Relaxed structures: PdN2

In PdN2, one Pd atom in 16 was replaced by Cu or Pt. All runs used one cell of 48 atoms, in which the atoms and the lattice relaxed.

PdN2 (Pa-3), relaxed in vdW-DF2 (VASP):
{"group": "Pa-3", "cell": {"a": 5.377}, "sites": [["N", "8c", 0.0637, 0.0637, 0.0637], ["Pd", "4b", 0, 0, 0.5]]}

PdN2 (Pa-3), relaxed in r2SCAN+D3(BJ)+SOC (our DFT code):
{"group": "Pa-3", "cell": {"a": 4.971}, "sites": [["N", "8c", 0.0713, 0.0713, 0.0713], ["Pd", "4b", 0, 0, 0.5]]}

PdN2 (Pa-3), relaxed in HSE06 (our DFT code):
{"group": "Pa-3", "cell": {"a": 5.173}, "sites": [["N", "8c", 0.065, 0.065, 0.065], ["Pd", "4b", 0, 0, 0.5]]}

PdN2 (Pa-3), relaxed in PBE0+SOC (our DFT code):
{"group": "Pa-3", "cell": {"a": 5.195}, "sites": [["N", "8c", 0.0645, 0.0645, 0.0645], ["Pd", "4b", 0, 0, 0.5]]}

Cu substituting for Pd in PdN2 (Pa-3), 1 in 16, relaxed in r2SCAN (our DFT code):
{"group": "R-3", "cell": {"a": 14.166, "c": 8.688}, "sites": [["Cu", "3a", 0, 0, 0], ["N", "6c", 0, 0, 0.4297], ["N", "18f", 0.0002, 0.5002, 0.4298], ["N", "18f", 0.0235, 0.7966, 0.4762], ["N", "18f", 0.0236, 0.2969, 0.4767], ["N", "18f", 0.0362, 0.8955, 0.1412], ["N", "18f", 0.0593, 0.1886, 0.1888], ["Pd", "9e", 0, 0.5, 0], ["Pd", "18f", 0, 0.7507, 0.0001], ["Pd", "18f", 0.0831, 0.9169, 0.6673]]}

Cu substituting for Pd in PdN2 (Pa-3), 1 in 16, relaxed in PBEsol (our DFT code):
{"group": "R-3", "cell": {"a": 13.821, "c": 8.483}, "sites": [["Cu", "3a", 0, 0, 0], ["N", "6c", 0, 0, 0.4252], ["N", "18f", 0.0002, 0.5001, 0.4253], ["N", "18f", 0.025, 0.7995, 0.4746], ["N", "18f", 0.0253, 0.2997, 0.4755], ["N", "18f", 0.0333, 0.893, 0.1406], ["N", "18f", 0.0583, 0.1902, 0.1901], ["Pd", "9e", 0, 0.5, 0], ["Pd", "18f", 0, 0.2496, 0.9999], ["Pd", "18f", 0.0831, 0.1662, 0.667]]}

Cu substituting for Pd in PdN2 (Pa-3), 1 in 16, relaxed in vdW-DF2 (VASP):
{"group": "R-3", "cell": {"a": 15.139, "c": 9.269}, "sites": [["Cu", "3a", 0, 0, 0], ["N", "6c", 0, 0, 0.4358], ["N", "18f", 0.0002, 0.5002, 0.4357], ["N", "18f", 0.0214, 0.2929, 0.4785], ["N", "18f", 0.0216, 0.7927, 0.4786], ["N", "18f", 0.0407, 0.8992, 0.1423], ["N", "18f", 0.0599, 0.1858, 0.1864], ["Pd", "9e", 0, 0.5, 0], ["Pd", "18f", 0.0002, 0.7508, 0.0003], ["Pd", "18f", 0.0831, 0.1664, 0.6678]]}

Cu substituting for Pd in PdN2 (Pa-3), 1 in 16, relaxed in r2SCAN+D3(BJ)+SOC (our DFT code):
{"group": "R-3", "cell": {"a": 14.048, "c": 8.617}, "sites": [["Cu", "3a", 0, 0, 0], ["N", "6c", 0, 0, 0.4286], ["N", "18f", 0.0003, 0.5002, 0.4287], ["N", "18f", 0.0239, 0.7973, 0.4759], ["N", "18f", 0.024, 0.2976, 0.4763], ["N", "18f", 0.0354, 0.895, 0.1409], ["N", "18f", 0.059, 0.1889, 0.1891], ["Pd", "9e", 0, 0.5, 0], ["Pd", "18f", 0, 0.7506, 0.0001], ["Pd", "18f", 0.0831, 0.9169, 0.6672]]}

Pt substituting for Pd in PdN2 (Pa-3), 1 in 16, relaxed in r2SCAN (our DFT code):
{"group": "R-3", "cell": {"a": 14.118, "c": 8.641}, "sites": [["N", "6c", 0, 0, 0.4291], ["N", "18f", 0, 0.5, 0.5709], ["N", "18f", 0.0233, 0.7971, 0.4768], ["N", "18f", 0.0234, 0.2974, 0.4766], ["N", "18f", 0.0361, 0.8952, 0.1407], ["N", "18f", 0.0592, 0.1905, 0.1905], ["Pd", "9e", 0, 0.5, 0], ["Pd", "18f", 0.0002, 0.7504, 0.9997], ["Pd", "18f", 0.0833, 0.9165, 0.6673], ["Pt", "3a", 0, 0, 0]]}

Pt substituting for Pd in PdN2 (Pa-3), 1 in 16, relaxed in PBEsol (our DFT code):
{"group": "R-3", "cell": {"a": 13.719, "c": 8.401}, "sites": [["N", "6c", 0, 0, 0.4235], ["N", "18f", 0.0001, 0.5, 0.5765], ["N", "18f", 0.0254, 0.801, 0.4746], ["N", "18f", 0.0255, 0.3012, 0.4746], ["N", "18f", 0.032, 0.8923, 0.1396], ["N", "18f", 0.0577, 0.1929, 0.1929], ["Pd", "9e", 0, 0.5, 0], ["Pd", "18f", 0, 0.75, 0.9997], ["Pd", "18f", 0.0833, 0.9165, 0.6667], ["Pt", "3a", 0, 0, 0]]}

Pt substituting for Pd in PdN2 (Pa-3), 1 in 16, relaxed in vdW-DF2 (VASP):
{"group": "R-3", "cell": {"a": 15.171, "c": 9.279}, "sites": [["N", "6c", 0, 0, 0.436], ["N", "18f", 0.0001, 0.5001, 0.4359], ["N", "18f", 0.0209, 0.7925, 0.4785], ["N", "18f", 0.0214, 0.2928, 0.4791], ["N", "18f", 0.0414, 0.8981, 0.1426], ["N", "18f", 0.0609, 0.1876, 0.1876], ["Pd", "9e", 0, 0.5, 0], ["Pd", "18f", 0.0003, 0.7504, 0.9997], ["Pd", "18f", 0.0834, 0.9166, 0.6676], ["Pt", "3a", 0, 0, 0]]}

Pt substituting for Pd in PdN2 (Pa-3), 1 in 16, relaxed in r2SCAN+D3(BJ)+SOC (our DFT code):
{"group": "R-3", "cell": {"a": 13.98, "c": 8.557}, "sites": [["N", "6c", 0, 0, 0.4277], ["N", "18f", 0, 0.5, 0.5723], ["N", "18f", 0.0238, 0.7981, 0.4763], ["N", "18f", 0.0239, 0.2984, 0.4761], ["N", "18f", 0.035, 0.8945, 0.1403], ["N", "18f", 0.0589, 0.1911, 0.1912], ["Pd", "9e", 0, 0.5, 0], ["Pd", "18f", 0.0001, 0.7503, 0.9997], ["Pd", "18f", 0.0833, 0.9165, 0.6672], ["Pt", "3a", 0, 0, 0]]}

Pt substituting for Pd in PdN2 (Pa-3), 1 in 16, relaxed in HSE06 (our DFT code):
{"group": "R-3", "cell": {"a": 14.538, "c": 8.88}, "sites": [["N", "6c", 0, 0, 0.4342], ["N", "18f", 0.0001, 0.5002, 0.4341], ["N", "18f", 0.0213, 0.7934, 0.4777], ["N", "18f", 0.022, 0.2941, 0.4788], ["N", "18f", 0.0401, 0.8985, 0.1409], ["N", "18f", 0.0601, 0.1879, 0.1881], ["Pd", "9e", 0, 0.5, 0], ["Pd", "18f", 0.0003, 0.7509, 0.9994], ["Pd", "18f", 0.0833, 0.9165, 0.6682], ["Pt", "3a", 0, 0, 0]]}
